Relaxed structures from a DFT study of Cu-Al divacancy in Cu2Al3 (P-3m1)

They can include metastable forms and reference structures, such as a clean host or a free molecule. Learned potentials proposed many of the starting structures, and made any amorphous part.

A periodic cell (Al80Cu53), relaxed in r2SCAN:
133
Lattice="6.1526 -10.6565 0 -6.1526 -10.6565 0 0 0 -14.975" pbc="T T T"
Al 4.092 -14.204 -14.964
Al -4.1 -7.102 -14.966
Al 0.003 -7.103 -14.969
Al 4.102 -7.105 -14.961
Al 2.051 -3.556 -14.969
Al -0.002 -0.004 -14.966
Cu 0 -16.574 -14.184
Cu -2.057 -13.031 -14.193
Cu -4.096 -9.476 -14.191
Cu 0.002 -9.464 -14.193
Cu 4.099 -9.475 -14.184
Cu -2.049 -5.919 -14.174
Cu 2.054 -5.923 -14.152
Cu -0.001 -2.371 -14.174
Cu 2.054 -13.027 -14.146
Al 0 -18.945 -13.219
Al -2.042 -15.387 -13.198
Al 2.046 -15.378 -13.209
Al -4.096 -11.848 -13.218
Al 0.004 -11.844 -13.244
Al 4.086 -11.845 -13.209
Al -2.042 -8.291 -13.218
Al 2.05 -8.3 -13.198
Al -0.001 -4.736 -13.204
Al 0.006 -16.572 -11.721
Al -2.032 -13.015 -11.736
Al -4.091 -9.479 -11.724
Al 0.001 -9.495 -11.737
Al 4.1 -9.482 -11.721
Al -2.069 -5.921 -11.721
Al 2.061 -5.927 -11.696
Al -0.009 -2.353 -11.721
Al 2.029 -13.012 -11.619
Cu 0.009 -18.951 -10.783
Cu -4.093 -11.835 -10.762
Cu -0.024 -11.827 -10.81
Cu -2.052 -8.3 -10.762
Cu -0.039 -4.714 -10.752
Cu -1.991 -15.363 -10.727
Cu 2.024 -15.393 -10.748
Cu 4.088 -11.818 -10.748
Cu 2.055 -8.356 -10.727
Al -2.044 -17.765 -9.965
Al 2.049 -17.76 -9.958
Al 6.15 -10.656 -9.958
Al 0.007 -7.098 -9.999
Al 2.049 -3.562 -9.999
Al 3.996 -14.148 -9.94
Al -2.013 -10.679 -9.901
Al 0.172 -14.022 -9.716
Al 1.975 -10.899 -9.716
Cu 0.007 -16.509 -9.197
Cu -2.074 -13.057 -9.232
Cu -4.09 -9.48 -9.186
Cu 4.046 -9.514 -9.197
Cu 0.016 -9.438 -9.232
Cu -2.047 -5.898 -9.194
Cu 2.06 -5.926 -9.178
Cu -0.018 -2.383 -9.194
Cu -0.032 -11.823 -8.279
Al -0.012 -18.939 -8.245
Al -2.066 -15.36 -8.216
Al 2.097 -15.328 -8.221
Al -4.085 -11.879 -8.225
Al 4.069 -11.914 -8.221
Al -2.009 -8.284 -8.225
Al 2.014 -8.293 -8.216
Al 0.008 -4.741 -8.231
Al 1.779 -12.868 -6.925
Al -1.786 -12.867 -6.782
Al -0.005 -9.781 -6.782
Al 0.014 -16.562 -6.745
Al -4.091 -9.479 -6.746
Al 4.095 -9.493 -6.745
Al -2.055 -5.928 -6.731
Al 2.068 -5.931 -6.725
Al 0.004 -2.361 -6.731
Cu 0 -18.946 -5.791
Cu -2.017 -15.354 -5.78
Cu 2.039 -15.346 -5.785
Cu 4.055 -11.855 -5.785
Cu -4.064 -11.842 -5.78
Cu -2.031 -8.321 -5.78
Cu 2.034 -8.338 -5.78
Cu 0.005 -4.74 -5.793
Al 0.01 -14.119 -5.005
Al -1.976 -10.7 -5.001
Al 1.978 -10.711 -5.005
Al -4.097 -7.096 -4.997
Al 0.006 -7.105 -5.02
Al 4.096 -7.102 -4.995
Al -2.039 -3.559 -5.009
Al 2.054 -3.558 -5.02
Al -0.005 -0.009 -4.997
Cu 2.075 -13.039 -4.261
Cu -0.001 -16.551 -4.213
Cu -2.065 -13.038 -4.236
Cu -4.079 -9.486 -4.219
Cu 0.004 -9.454 -4.236
Cu 4.079 -9.485 -4.213
Cu -2.042 -5.923 -4.191
Cu 2.048 -5.919 -4.177
Cu 0.006 -2.375 -4.191
Al 0.008 -11.846 -3.373
Al -0.002 -18.945 -3.256
Al 2.059 -15.386 -3.251
Al 4.099 -11.852 -3.251
Al -2.054 -15.39 -3.241
Al -4.098 -11.852 -3.245
Al -2.04 -8.287 -3.245
Al 2.046 -8.288 -3.241
Al 0.003 -4.739 -3.245
Al 0.003 -16.576 -1.756
Al -2.043 -13.023 -1.769
Al 2.051 -13.025 -1.766
Al -4.099 -9.474 -1.761
Al 0.002 -9.481 -1.769
Al 4.102 -9.476 -1.756
Al -2.053 -5.922 -1.745
Al 2.054 -5.923 -1.732
Al 0 -2.366 -1.745
Cu 0.003 -11.843 -0.859
Cu 0.003 -18.948 -0.792
Cu -2.045 -15.392 -0.778
Cu 2.052 -15.395 -0.792
Cu -4.099 -11.84 -0.788
Cu 4.104 -11.842 -0.792
Cu -2.051 -8.291 -0.788
Cu 2.052 -8.295 -0.778
Cu -0.005 -4.734 -0.778
Al 0.009 -14.196 -0.005
Al -2.037 -10.665 -0.009
Al 2.043 -10.672 -0.005

A periodic cell (Al80Cu53), relaxed in r2SCAN:
133
Lattice="6.1526 -10.6565 0 -6.1526 -10.6565 0 0 0 -14.975" pbc="T T T"
Al 0.011 -14.198 -14.965
Al 4.098 -14.203 -14.96
Al -2.035 -10.654 -14.965
Al 2.046 -10.661 -14.96
Al -4.094 -7.101 -14.962
Al 0.005 -7.112 -14.96
Al 4.098 -7.105 -14.961
Al 2.048 -3.555 -14.967
Al -0.001 -0.005 -14.961
Cu 0.002 -16.577 -14.188
Cu -2.054 -13.028 -14.198
Cu -4.099 -9.473 -14.188
Cu 4.105 -9.472 -14.181
Cu -2.047 -5.919 -14.18
Cu 2.054 -5.921 -14.161
Cu 0.003 -2.367 -14.161
Cu 2.056 -13.023 -14.143
Cu 0.005 -9.471 -14.143
Al 0.003 -18.945 -13.215
Al -2.046 -15.382 -13.203
Al 2.055 -15.372 -13.21
Al -4.089 -11.844 -13.203
Al 0.01 -11.836 -13.214
Al 4.087 -11.844 -13.197
Al -2.03 -8.297 -13.21
Al 2.042 -8.302 -13.197
Al 0 -4.737 -13.198
Al 0.008 -16.564 -11.728
Al -2.021 -13.008 -11.741
Al -4.086 -9.474 -11.728
Al 4.101 -9.474 -11.73
Al -2.063 -5.928 -11.727
Al 2.061 -5.93 -11.706
Al -0.002 -2.357 -11.706
Al 2.031 -13.004 -11.6
Al 0.009 -9.502 -11.6
Cu 0.005 -18.943 -10.782
Cu 2.031 -15.395 -10.758
Cu -0.023 -11.855 -10.785
Cu -2.062 -8.307 -10.758
Cu -1.988 -15.358 -10.741
Cu -4.039 -11.806 -10.741
Cu 4.07 -11.8 -10.74
Cu 2.071 -8.338 -10.74
Cu -0.032 -4.756 -10.741
Al -2.046 -17.757 -9.985
Al -6.146 -10.656 -9.985
Al -4.103 -7.106 -9.983
Al 2.045 -3.557 -10.017
Al 3.999 -14.147 -9.938
Al 0.004 -7.226 -9.939
Al 0.171 -14.045 -9.717
Al 1.86 -10.768 -9.695
Al -1.822 -10.593 -9.717
Cu -2.075 -13.04 -9.253
Cu 0.006 -16.531 -9.205
Cu -4.058 -9.492 -9.205
Cu 4.038 -9.511 -9.213
Cu -2.026 -5.908 -9.207
Cu 2.033 -5.934 -9.196
Cu -0.02 -2.378 -9.196
Al -0.006 -18.95 -8.255
Cu -0.019 -11.853 -8.254
Al -2.067 -15.382 -8.239
Al 2.091 -15.381 -8.237
Al -4.099 -11.862 -8.239
Al 4.063 -11.881 -8.248
Al -2.019 -8.262 -8.237
Al 1.998 -8.303 -8.248
Al 0.007 -4.734 -8.236
Al 1.905 -12.961 -6.976
Al -0.017 -9.633 -6.976
Al 0.008 -16.573 -6.75
Al -1.951 -12.968 -6.806
Al -4.093 -9.47 -6.75
Al 4.094 -9.478 -6.752
Al -2.048 -5.92 -6.739
Al 2.059 -5.932 -6.742
Al -0.005 -2.357 -6.742
Cu -0.002 -18.948 -5.791
Cu -2.044 -15.383 -5.793
Cu 2.055 -15.372 -5.795
Cu 4.069 -11.854 -5.808
Cu -4.089 -11.842 -5.793
Cu -2.03 -8.297 -5.795
Cu 2.024 -8.312 -5.808
Cu 0.005 -4.735 -5.793
Cu 0.007 -11.838 -5.738
Al -4.096 -14.207 -5.019
Al 0.003 -14.213 -5
Al -2.052 -10.654 -5
Al 2.057 -10.655 -5.002
Al 6.144 -10.668 -5.008
Al -4.095 -7.102 -5.005
Al 0.005 -7.104 -5.015
Al 4.089 -7.109 -5.008
Al -2.047 -3.55 -5.015
Cu 2.055 -13.026 -4.274
Cu 0.002 -9.47 -4.274
Cu -0.003 -16.584 -4.203
Cu -2.05 -13.025 -4.229
Cu -4.108 -9.473 -4.204
Cu 4.109 -9.47 -4.199
Cu -2.047 -5.92 -4.198
Cu 2.051 -5.914 -4.188
Cu 0.007 -2.373 -4.188
Al 2.053 -15.383 -3.256
Al 0.01 -11.836 -3.255
Al 4.096 -11.845 -3.258
Al -2.04 -8.293 -3.256
Al 2.046 -8.293 -3.258
Al 0 -18.947 -3.24
Al -2.049 -15.389 -3.246
Al -4.096 -11.843 -3.246
Al 0.001 -4.737 -3.245
Al 0.004 -16.577 -1.751
Al -2.045 -13.023 -1.762
Al 2.054 -13.025 -1.762
Al -4.099 -9.471 -1.751
Al 0.003 -9.472 -1.762
Al 4.103 -9.473 -1.747
Al -2.052 -5.923 -1.749
Al 2.054 -5.923 -1.738
Al 0.001 -2.366 -1.738
Cu 0.005 -18.944 -0.78
Cu -2.042 -15.389 -0.783
Cu 2.052 -15.392 -0.796
Cu -4.093 -11.837 -0.783
Cu 0.004 -11.84 -0.809
Cu 4.099 -11.839 -0.791
Cu -2.048 -8.29 -0.796
Cu 2.052 -8.294 -0.791
Cu -0.004 -4.74 -0.779

A periodic cell (Al80Cu53), relaxed in r2SCAN:
133
Lattice="6.1526 -10.6565 0 -6.1526 -10.6565 0 0 0 -14.975" pbc="T T T"
Al -2.045 -17.759 -14.963
Al 2.053 -17.746 -14.973
Al 4.084 -14.209 -14.971
Al 2.053 -10.672 -14.97
Al -0.003 -7.099 -14.973
Al -0.001 -0.006 -14.97
Cu 0.002 -16.579 -14.17
Cu -2.048 -13.032 -14.201
Cu -4.102 -9.466 -14.194
Cu 0.003 -9.469 -14.193
Cu 4.102 -9.47 -14.179
Cu -2.053 -5.917 -14.173
Cu 2.055 -5.925 -14.159
Cu -0.008 -2.372 -14.191
Cu 2.05 -13.027 -14.134
Al -0.001 -18.942 -13.212
Al -2.039 -15.389 -13.198
Al 2.047 -15.378 -13.204
Al -4.099 -11.848 -13.234
Al 0.009 -11.846 -13.216
Al 4.083 -11.845 -13.21
Al -2.042 -8.285 -13.221
Al 2.049 -8.298 -13.194
Al -0.006 -4.736 -13.212
Al 0.014 -16.565 -11.711
Al -2.03 -13.015 -11.739
Al -4.088 -9.479 -11.73
Al -0.001 -9.497 -11.736
Al 4.098 -9.481 -11.724
Al -2.074 -5.914 -11.717
Al 2.057 -5.92 -11.702
Al -0.014 -2.356 -11.732
Al 2.028 -13.019 -11.599
Cu 0.007 -18.952 -10.776
Cu -4.092 -11.836 -10.784
Cu -0.023 -11.829 -10.773
Cu 4.086 -11.817 -10.754
Cu -2.051 -8.301 -10.771
Cu -0.043 -4.709 -10.76
Cu -1.991 -15.36 -10.732
Cu 2.026 -15.395 -10.706
Cu 2.053 -8.353 -10.726
Al -2.04 -17.756 -9.977
Al -4.103 -7.105 -9.972
Al 0 -7.088 -10.005
Al 2.047 -3.561 -10.009
Al 0.001 -0.002 -9.986
Al 3.981 -14.141 -9.908
Al -2.019 -10.678 -9.896
Al 0.207 -14.017 -9.655
Al 1.98 -10.93 -9.652
Cu 0.02 -16.51 -9.191
Cu -2.064 -13.067 -9.243
Cu -4.097 -9.476 -9.19
Cu 4.057 -9.495 -9.205
Cu 0.021 -9.428 -9.244
Cu -2.063 -5.888 -9.191
Cu 2.057 -5.923 -9.182
Cu -0.02 -2.389 -9.202
Al -0.011 -18.939 -8.244
Al -2.058 -15.388 -8.226
Al -4.098 -11.867 -8.246
Al 4.135 -11.853 -8.228
Cu -0.063 -11.794 -8.242
Al -2.028 -8.285 -8.24
Al 2.037 -8.28 -8.224
Al 0.004 -4.746 -8.236
Al 2.09 -15.366 -8.062
Al 1.913 -12.887 -7.029
Al -1.95 -12.968 -6.802
Al 0.001 -9.595 -6.793
Al 0.023 -16.579 -6.734
Al -4.098 -9.483 -6.75
Al 4.101 -9.482 -6.735
Al -2.052 -5.949 -6.737
Al 2.057 -5.915 -6.726
Al 0.007 -2.374 -6.744
Cu 0.016 -18.945 -5.776
Cu -2.017 -15.366 -5.78
Cu -4.09 -11.852 -5.799
Cu 4.076 -11.881 -5.787
Cu -2.055 -8.3 -5.781
Cu 2.043 -8.298 -5.789
Cu -0.029 -4.725 -5.781
Cu 0.017 -11.87 -5.717
Al 3.934 -14.287 -5.174
Al 2.056 -17.641 -5.073
Al 0.14 -14.282 -5.105
Al -2.051 -10.668 -4.986
Al 2.061 -10.646 -4.979
Al 0.007 -7.111 -5.007
Al 4.097 -7.102 -4.992
Al 2.054 -3.557 -5.002
Al -0.005 -0.016 -4.993
Cu 2.052 -13.002 -4.266
Cu -0.007 -16.587 -4.202
Cu -2.01 -13.057 -4.249
Cu 0.001 -9.472 -4.22
Cu 4.11 -9.466 -4.19
Cu -4.104 -9.439 -4.226
Cu -2.037 -5.924 -4.21
Cu 2.051 -5.925 -4.179
Cu -0.048 -2.404 -4.232
Al 2.057 -15.379 -3.372
Al -4.101 -11.853 -3.272
Al 4.088 -11.85 -3.257
Al 0.002 -18.94 -3.237
Al -2.04 -15.398 -3.242
Al 0.012 -11.851 -3.241
Al -2.047 -8.285 -3.247
Al 2.052 -8.291 -3.238
Al -0.008 -4.743 -3.248
Al 0.012 -16.575 -1.75
Al -2.047 -13.03 -1.775
Al 2.055 -13.032 -1.763
Al -4.1 -9.475 -1.766
Al -0.003 -9.477 -1.759
Al -2.06 -5.917 -1.758
Al -0.009 -2.372 -1.771
Al 4.109 -9.478 -1.744
Al 2.052 -5.917 -1.737
Cu 0.007 -18.949 -0.779
Cu -2.046 -15.39 -0.778
Cu 2.054 -15.391 -0.841
Cu -4.103 -11.846 -0.813
Cu -0.002 -11.843 -0.796
Cu 4.105 -11.843 -0.795
Cu -2.053 -8.292 -0.791
Cu 2.051 -8.294 -0.772
Cu -0.006 -4.732 -0.786
Al 0.018 -14.212 0
Al -2.05 -10.662 -0.002
Al 2.048 -3.556 0.001

A periodic cell (Al80Cu53), relaxed in r2SCAN:
133
Lattice="6.1526 -10.6565 0 -6.1526 -10.6565 0 0 0 -14.975" pbc="T T T"
Al -2.046 -17.76 -14.971
Al 0.001 -0.003 -14.972
Cu 0 -16.573 -14.173
Cu -2.053 -13.033 -14.201
Cu 2.056 -13.03 -14.182
Cu -4.1 -9.469 -14.191
Cu 0 -9.467 -14.195
Cu 4.096 -9.475 -14.183
Cu -2.053 -5.92 -14.171
Cu 2.05 -5.924 -14.177
Cu -0.007 -2.373 -14.186
Al 0.002 -11.843 -13.252
Al -0.001 -18.943 -13.218
Al -2.047 -15.391 -13.217
Al 2.048 -15.389 -13.214
Al -4.098 -11.842 -13.231
Al 4.092 -11.844 -13.217
Al -2.047 -8.291 -13.22
Al 2.047 -8.293 -13.213
Al -0.002 -4.739 -13.223
Al 0.007 -16.564 -11.706
Al -2.037 -13.018 -11.738
Al 2.036 -13.024 -11.721
Al -4.093 -9.476 -11.724
Al -0.001 -9.491 -11.737
Al 4.094 -9.48 -11.72
Al -2.066 -5.923 -11.714
Al 2.06 -5.923 -11.721
Al -0.002 -2.359 -11.725
Cu 0.001 -18.95 -10.777
Cu -2.04 -15.384 -10.756
Cu -4.09 -11.833 -10.77
Cu -0.001 -11.841 -10.818
Cu 4.09 -11.833 -10.755
Cu -2.05 -8.304 -10.76
Cu 2.053 -8.303 -10.751
Cu 0.002 -4.733 -10.778
Cu 2.039 -15.388 -10.709
Al -0.003 -7.09 -9.989
Al -2.046 -3.556 -9.983
Al 2.045 -3.553 -9.985
Al 0.001 0 -9.954
Al -2.04 -17.755 -9.948
Al 0.002 -14.152 -9.887
Al -2.003 -10.685 -9.896
Al 2 -10.691 -9.881
Al -4.103 -7.106 -9.948
Cu 0.018 -16.544 -9.165
Cu -2.089 -13.053 -9.21
Cu 2.091 -13.057 -9.19
Cu -4.083 -9.484 -9.187
Cu 4.083 -9.48 -9.184
Cu 0.001 -9.414 -9.218
Cu -2.062 -5.917 -9.181
Cu 2.056 -5.919 -9.183
Cu -0.004 -2.369 -9.185
Cu -0.014 -11.819 -8.322
Al -0.002 -18.937 -8.228
Al -2.061 -15.366 -8.21
Al -4.078 -11.879 -8.219
Al 4.08 -11.872 -8.212
Al -2.006 -8.292 -8.215
Al 2.012 -8.283 -8.211
Al -0.002 -4.743 -8.231
Al 2.085 -15.323 -8.067
Al -1.73 -12.857 -6.774
Al 1.712 -12.783 -6.764
Al 0.015 -9.829 -6.773
Al 0.051 -16.541 -6.717
Al -4.087 -9.484 -6.742
Al 4.093 -9.482 -6.731
Al -2.077 -5.941 -6.728
Al 2.061 -5.913 -6.723
Al -0.003 -2.36 -6.734
Cu 0.018 -18.94 -5.777
Cu -2.005 -15.344 -5.771
Cu 4.054 -11.863 -5.77
Cu -4.06 -11.847 -5.785
Cu -2.041 -8.325 -5.771
Cu 2.034 -8.314 -5.777
Cu -0.029 -4.723 -5.782
Al 3.947 -14.282 -5.161
Al 2.058 -17.661 -5.04
Al 0.105 -14.198 -5.043
Al -1.987 -10.702 -4.981
Al 1.994 -10.673 -4.953
Al 0.002 -7.101 -5.023
Al 4.098 -7.101 -4.991
Al 2.044 -3.557 -5.012
Al -0.001 -0.014 -4.985
Cu -2.043 -13.062 -4.257
Cu -0.009 -16.567 -4.209
Cu 2.067 -13.012 -4.236
Cu -4.085 -9.458 -4.229
Cu 4.086 -9.481 -4.203
Cu -0.005 -9.446 -4.234
Cu -2.037 -5.919 -4.204
Cu 2.047 -5.922 -4.187
Cu -0.051 -2.405 -4.223
Al 2.059 -15.384 -3.364
Al -0.003 -11.851 -3.378
Al -4.109 -11.858 -3.267
Al -0.01 -4.743 -3.252
Al 0 -18.944 -3.249
Al -2.054 -15.397 -3.243
Al 4.094 -11.854 -3.243
Al -2.046 -8.279 -3.245
Al 2.044 -8.282 -3.24
Al 0.007 -16.575 -1.758
Al -2.047 -13.026 -1.785
Al 2.044 -13.028 -1.774
Al -4.102 -9.477 -1.768
Al -0.006 -9.482 -1.773
Al 4.104 -9.477 -1.754
Al -2.062 -5.918 -1.756
Al -0.008 -2.373 -1.766
Al 2.049 -5.917 -1.747
Cu -0.006 -11.843 -0.856
Cu 0.002 -18.949 -0.787
Cu -2.052 -15.392 -0.787
Cu 2.051 -15.392 -0.836
Cu -4.106 -11.846 -0.809
Cu 4.103 -11.842 -0.787
Cu -2.055 -8.291 -0.789
Cu 2.05 -8.29 -0.782
Cu -0.003 -4.736 -0.787
Al 2.05 -17.751 -0.003
Al 0.009 -14.206 -0.021
Al 4.091 -14.214 -0.01
Al -2.047 -10.665 -0.019
Al 2.041 -10.669 -0.018
Al -0.006 -7.103 -0.006
Al 2.049 -3.553 -0.006

A periodic cell (Al80Cu53), relaxed in r2SCAN:
133
Lattice="6.1526 -10.6565 0 -6.1526 -10.6565 0 0 0 -14.975" pbc="T T T"
Al -2.049 -17.762 -14.97
Al -4.097 -14.206 -14.969
Al 4.099 -14.206 -14.968
Al -6.152 -10.654 -14.958
Al -4.102 -7.106 -14.97
Al 0.001 -7.107 -14.971
Cu 0.001 -16.574 -14.191
Cu -2.051 -13.023 -14.176
Cu 2.053 -13.023 -14.176
Cu -4.096 -9.476 -14.181
Cu 0.001 -9.472 -14.171
Cu 4.098 -9.476 -14.181
Cu -2.051 -5.918 -14.173
Cu 2.053 -5.917 -14.174
Cu 0.001 -2.367 -14.173
Al 0.001 -18.929 -13.224
Al -2.037 -15.383 -13.198
Al 2.039 -15.383 -13.198
Al -4.083 -11.85 -13.212
Al 0.001 -11.85 -13.201
Al 4.085 -11.85 -13.212
Al -2.049 -8.288 -13.216
Al 2.051 -8.288 -13.216
Al 0.001 -4.736 -13.211
Al 0.001 -16.546 -11.714
Al -2.015 -13.037 -11.703
Al 2.017 -13.037 -11.703
Al -4.106 -9.475 -11.727
Al 0.001 -9.49 -11.713
Al 4.107 -9.475 -11.727
Al -2.067 -5.91 -11.715
Al 2.069 -5.91 -11.715
Al 0.001 -2.359 -11.724
Cu 0.001 -18.949 -10.782
Cu -4.107 -11.836 -10.77
Cu 4.109 -11.836 -10.771
Cu -2.06 -8.291 -10.769
Cu 2.062 -8.291 -10.769
Cu 0.001 -4.724 -10.765
Cu -2.009 -15.37 -10.729
Cu 2.011 -15.37 -10.729
Cu 0.001 -11.878 -10.709
Al -2.035 -17.738 -9.979
Al 2.036 -17.738 -9.979
Al -4.069 -14.205 -9.978
Al 4.071 -14.206 -9.978
Al -6.151 -10.654 -9.969
Al -2.036 -10.681 -9.985
Al 2.038 -10.681 -9.984
Al 0.001 -7.107 -9.99
Cu 0.001 -16.526 -9.23
Cu -2.003 -13.044 -9.222
Cu 2.005 -13.044 -9.221
Cu -4.087 -9.47 -9.193
Cu 0.001 -9.473 -9.188
Cu 4.09 -9.47 -9.193
Cu -2.046 -5.923 -9.191
Cu 2.047 -5.923 -9.19
Cu 0.001 -2.378 -9.192
Al 0.001 -18.928 -8.252
Al -2.028 -15.373 -8.248
Al 2.029 -15.373 -8.248
Al -4.081 -11.857 -8.245
Al 0.001 -11.862 -8.176
Al 4.083 -11.856 -8.244
Al -2.037 -8.285 -8.236
Al 2.038 -8.286 -8.236
Al 0.001 -4.742 -8.237
Al 0.001 -16.562 -6.768
Al -2.005 -13.012 -6.752
Al 2.006 -13.012 -6.752
Al -4.1 -9.474 -6.75
Al 4.101 -9.474 -6.75
Al 0 -9.545 -6.74
Al -2.07 -5.916 -6.744
Al 2.072 -5.916 -6.744
Al 0.001 -2.363 -6.74
Cu 0.001 -18.943 -5.799
Cu -2.036 -15.383 -5.774
Cu 2.038 -15.383 -5.774
Cu -4.081 -11.833 -5.782
Cu 4.082 -11.833 -5.782
Cu -2.046 -8.312 -5.783
Cu 2.047 -8.312 -5.783
Cu 0.001 -4.74 -5.795
Al -1.943 -10.723 -5.067
Al 1.943 -10.723 -5.068
Al 0.001 -14.092 -5.049
Al -6.152 -10.655 -4.986
Al -4.101 -7.107 -4.991
Al 0.001 -7.102 -5.013
Al 4.103 -7.107 -4.991
Al -2.045 -3.555 -4.997
Al 2.046 -3.555 -4.998
Cu 0.001 -16.537 -4.227
Cu -2.063 -13.034 -4.209
Cu 2.063 -13.034 -4.208
Cu -4.066 -9.495 -4.222
Cu 0 -9.461 -4.207
Cu 4.066 -9.496 -4.222
Cu -2.05 -5.92 -4.197
Cu 2.052 -5.92 -4.197
Cu 0 -2.368 -4.194
Al 0 -11.841 -3.353
Al 0 -18.942 -3.265
Al -2.051 -15.389 -3.24
Al 2.052 -15.389 -3.24
Al -4.094 -11.847 -3.241
Al 4.095 -11.848 -3.241
Al -2.041 -8.288 -3.245
Al 2.043 -8.288 -3.245
Al 0.001 -4.741 -3.245
Al 0.001 -16.574 -1.763
Al -2.045 -13.022 -1.752
Al 2.046 -13.022 -1.752
Al -4.101 -9.475 -1.758
Al 0.001 -9.482 -1.753
Al 4.102 -9.476 -1.759
Al -2.056 -5.92 -1.747
Al 2.058 -5.92 -1.747
Al 0.001 -2.36 -1.743
Cu 0.001 -18.942 -0.807
Cu -2.048 -15.394 -0.782
Cu 2.05 -15.394 -0.782
Cu -4.1 -11.839 -0.785
Cu 0.001 -11.842 -0.831
Cu 4.101 -11.839 -0.784
Cu -2.051 -8.287 -0.788
Cu 2.052 -8.288 -0.788
Cu 0.001 -4.736 -0.784
Al 0.001 -14.198 -0.01
Al -2.04 -10.661 0.001
Al 2.042 -10.661 0.001

A periodic cell (Al80Cu53), relaxed in r2SCAN:
133
Lattice="6.1526 -10.6565 0 -6.1526 -10.6565 0 0 0 -14.975" pbc="T T T"
Al 0.007 -14.204 -14.969
Al 4.092 -14.204 -14.957
Al -2.047 -10.657 -14.966
Al 2.05 -10.667 -14.957
Al -4.1 -7.101 -14.967
Al 4.099 -7.104 -14.963
Al 2.05 -3.554 -14.963
Al 6.149 -10.658 -14.948
Cu -0.001 -16.577 -14.183
Cu -2.051 -13.025 -14.183
Cu -4.105 -9.474 -14.181
Cu 0.001 -9.472 -14.182
Cu 4.101 -9.474 -14.174
Cu -2.049 -5.92 -14.182
Cu 2.047 -5.923 -14.162
Cu -0.002 -2.368 -14.175
Cu 2.051 -13.024 -14.136
Al -0.004 -18.927 -13.215
Al -2.045 -15.39 -13.195
Al 2.041 -15.371 -13.194
Al -4.087 -11.853 -13.214
Al 0.014 -11.86 -13.194
Al 4.069 -11.859 -13.2
Al -2.05 -8.288 -13.224
Al 2.049 -8.295 -13.206
Al -0.006 -4.734 -13.206
Al 0.006 -16.541 -11.714
Al -2.017 -13.038 -11.714
Al -4.107 -9.476 -11.728
Al -0.009 -9.487 -11.728
Al 4.107 -9.481 -11.726
Al -2.067 -5.921 -11.728
Al 2.048 -5.922 -11.704
Al -0.004 -2.36 -11.726
Al 1.995 -13.057 -11.555
Cu 0.001 -18.947 -10.776
Cu 2.042 -15.426 -10.752
Cu -4.102 -11.839 -10.776
Cu -0.033 -11.832 -10.751
Cu 4.119 -11.832 -10.765
Cu -2.062 -8.295 -10.778
Cu 2.053 -8.339 -10.751
Cu -0.042 -4.709 -10.751
Cu -2.021 -15.376 -10.735
Al -2.043 -17.744 -9.987
Al 2.039 -17.749 -9.979
Al -4.083 -14.21 -9.986
Al -6.147 -10.653 -9.976
Al -2.046 -10.672 -9.978
Al -0.002 -7.105 -10.002
Al 3.962 -14.143 -9.913
Al 2.038 -10.812 -9.913
Cu 0.003 -16.52 -9.239
Cu -2 -13.049 -9.238
Cu -4.095 -9.468 -9.193
Cu 0.017 -9.481 -9.207
Cu 4.074 -9.483 -9.201
Cu -2.05 -5.901 -9.207
Cu 2.044 -5.924 -9.19
Cu -0.022 -2.386 -9.2
Al -0.006 -18.926 -8.253
Al -2.024 -15.377 -8.257
Al 2.007 -15.304 -8.287
Al -4.088 -11.854 -8.253
Al 0.055 -11.922 -8.286
Al -2.039 -8.281 -8.251
Al 4.088 -11.848 -8.249
Al 2.042 -8.289 -8.24
Al -0.005 -4.744 -8.24
Al 0.011 -16.556 -6.776
Al -2.027 -13.025 -6.776
Al 2.075 -13.011 -6.834
Al -4.099 -9.471 -6.752
Al -0.005 -9.507 -6.762
Al -2.083 -5.907 -6.762
Al 2.065 -5.912 -6.751
Al 4.106 -9.467 -6.748
Al 0.007 -2.366 -6.747
Cu 0.003 -18.936 -5.793
Cu -2.049 -15.392 -5.787
Cu 2.053 -15.377 -5.803
Cu -4.093 -11.841 -5.793
Cu 0.015 -11.847 -5.802
Cu 4.11 -11.836 -5.789
Cu -2.049 -8.287 -5.796
Cu 2.047 -8.292 -5.795
Cu -0.005 -4.738 -5.795
Al 2.054 -17.75 -5.009
Al 0.001 -14.208 -4.991
Al -6.148 -10.653 -4.997
Al -2.04 -10.659 -5.009
Al 2.053 -10.657 -4.995
Al 0.001 -7.104 -5.02
Al 4.1 -7.105 -5.002
Al 2.049 -3.553 -5.001
Al -2.05 -3.55 -4.995
Cu -0.001 -16.577 -4.211
Cu -2.052 -13.025 -4.211
Cu 2.05 -13.025 -4.225
Cu -4.096 -9.469 -4.206
Cu 0.003 -9.469 -4.206
Cu 4.106 -9.473 -4.198
Cu -2.047 -5.92 -4.206
Cu 2.052 -5.919 -4.196
Cu 0.001 -2.364 -4.198
Al 2.052 -15.39 -3.252
Al 0.002 -11.84 -3.252
Al 0.001 -18.94 -3.244
Al -2.049 -15.392 -3.243
Al -4.097 -11.842 -3.244
Al 4.096 -11.844 -3.242
Al -2.042 -8.284 -3.25
Al 2.049 -8.287 -3.245
Al 0 -4.738 -3.245
Al -0.001 -9.477 -1.751
Al -2.056 -5.918 -1.751
Al 0.003 -16.575 -1.75
Al -2.048 -13.023 -1.75
Al 2.05 -13.025 -1.743
Al -4.103 -9.473 -1.749
Al 4.106 -9.475 -1.743
Al 2.054 -5.918 -1.74
Al 0 -2.363 -1.743
Cu 0.003 -18.944 -0.788
Cu -2.046 -15.39 -0.783
Cu 2.05 -15.393 -0.791
Cu -4.1 -11.839 -0.788
Cu -0.001 -11.841 -0.791
Cu 4.101 -11.841 -0.787
Cu -2.051 -8.288 -0.797
Cu 2.049 -8.293 -0.785
Cu -0.005 -4.735 -0.785
Al 0 -7.104 0
